Relaxed structures: In0.25Ga0.75As0.6875Sb0.3125/AlAs0.25Sb0.75 on InP(001)

Each layer is strained to the substrate's lattice, and an alloy is one quasirandom cell.

A superlattice of the two layers (Al24As24Ga19In5Sb24), relaxed in r2SCAN:
96
Lattice="8.3226 0 0 0 8.3226 0 0 0 36.299" pbc="T T T"
Ga 8.248 4.086 0.696
Ga 4.236 4.166 0.741
In 8.303 0.059 0.808
Ga 4.174 8.319 0.867
Sb 2.082 4.143 2.216
As 6.237 4.145 2.202
As 2.167 0.011 2.28
As 6.147 0 2.33
Ga 2.128 1.989 3.719
Ga 6.188 2.09 3.676
Ga 6.214 6.218 3.666
Ga 2.099 6.328 3.678
As 0.001 2.042 4.975
As 0.016 6.268 4.99
As 4.129 6.247 5.104
As 4.151 2.06 5.158
In 0.128 4.144 6.517
Ga 4.072 4.171 6.484
In 0.019 0.003 6.616
Ga 4.15 8.296 6.57
Sb 6.143 4.224 8.031
As 6.127 8.259 8.024
As 2.206 0.012 8.132
As 2.227 4.135 8.109
Ga 2.153 6.222 9.483
Ga 6.18 6.349 9.519
In 6.105 1.978 9.633
Ga 2.242 2.087 9.579
Sb 8.319 6.204 10.996
Sb 0.099 2.128 11.105
Sb 4.167 6.272 11.168
As 4.077 2.042 11.267
Ga 4.236 4.086 12.645
Ga 8.213 4.192 12.673
Ga 4.116 0.062 12.758
In 0.038 8.294 12.805
Sb 2.076 4.179 14.141
As 6.133 0.014 14.204
As 6.216 4.15 14.158
As 2.186 0 14.289
Ga 6.223 2.068 15.59
Ga 6.189 6.261 15.587
Ga 2.087 2.032 15.652
Ga 2.128 6.304 15.677
As 4.158 2.072 17.027
As 8.313 2.05 16.991
As 8.311 6.282 16.963
As 4.17 6.261 17.085
Al 8.316 4.175 18.286
Al 4.16 4.14 18.384
Al 0.058 8.319 18.408
Al 4.085 0.033 18.466
As 2.047 0.026 19.91
Sb 6.274 4.145 19.944
Sb 2.041 4.159 19.932
Sb 6.258 0.019 19.972
Al 2.064 6.362 21.4
Al 1.975 1.987 21.459
Al 6.243 6.238 21.525
Al 6.359 2.086 21.585
As 0.036 2.065 23.026
Sb 4.136 2.072 23.007
Sb 0.027 6.255 23.085
Sb 4.121 6.258 23.071
Al 0.02 4.029 24.548
Al 0.002 0.13 24.563
Al 4.14 4.131 24.64
Al 4.158 0.036 24.656
Sb 2.054 0.069 26.216
Sb 6.267 0.07 26.213
Sb 2.054 4.09 26.223
Sb 6.264 4.097 26.218
Al 2.06 6.243 27.711
Al 6.26 6.26 27.737
Al 2.074 2.076 27.928
Al 6.242 2.063 27.946
As 4.138 2.048 29.321
As 0.016 2.059 29.336
Sb 0.017 6.263 29.342
Sb 4.141 6.269 29.326
Al 4.15 4.036 30.766
Al 0.003 4.052 30.783
Al 0.103 0.109 30.868
Al 4.048 0.124 30.885
As 2.06 0.082 32.405
Sb 6.25 0.068 32.36
Sb 2.084 4.117 32.389
Sb 6.231 4.095 32.371
Al 2.093 6.351 33.82
Al 6.214 6.253 33.87
Al 1.99 2.012 33.996
Al 6.343 2.071 34.055
Sb 8.318 6.187 35.413
Sb 4.165 2.039 35.538
As 0.006 2.128 35.482
Sb 4.153 6.287 35.499
